Relaxed structures: I41md NbP(001) on Fm-3m Pt(111)

3 cells of NbP(001) on 5 of Pt(111), with [1-10] along [1-21]; the film is strained by +2.2% and −1.6% in the plane and −0.1% along its normal. The learned potential PET-MAD placed the film on the substrate, for up to three pairs of terminations. DFT then relaxed up to 6 Å on each side of the interface, with the rest of the substrate held and the rest of the film rigid, and the same atoms of each slab alone.

The strained slab of I41md NbP(001) alone (15 Nb and 15 P atoms), relaxed in r2SCAN+rVV10:
30
Lattice="0 4.8199 0 -6.9569 -2.4099 0 0 0 25.6" pbc="T T F"
Nb -6.475 -1.243 6.656
Nb -4.156 1.166 6.656
Nb -1.837 3.576 6.656
P -4.156 -1.243 7.478
P -6.475 1.167 7.478
P -1.837 1.167 7.478
Nb -5.315 -0.038 9.386
Nb -0.677 -0.038 9.386
Nb -2.996 2.372 9.386
P -2.996 -0.038 10.341
P -5.315 2.371 10.341
P -0.677 2.372 10.341
Nb -4.156 -1.243 12.23
Nb -6.475 1.167 12.23
Nb -1.837 1.167 12.23
P -6.475 -1.243 13.172
P -4.156 1.167 13.172
P -1.837 3.576 13.172
Nb -2.995 -0.038 15.058
Nb -5.314 2.372 15.058
Nb -0.676 2.372 15.058
P -5.314 -0.038 16.022
P -0.676 -0.038 16.022
P -2.995 2.372 16.022
Nb -6.472 -1.239 17.954
Nb -4.153 1.171 17.954
Nb -1.834 3.581 17.954
P -4.156 -1.24 18.838
P -6.474 1.17 18.838
P -1.837 1.17 18.838
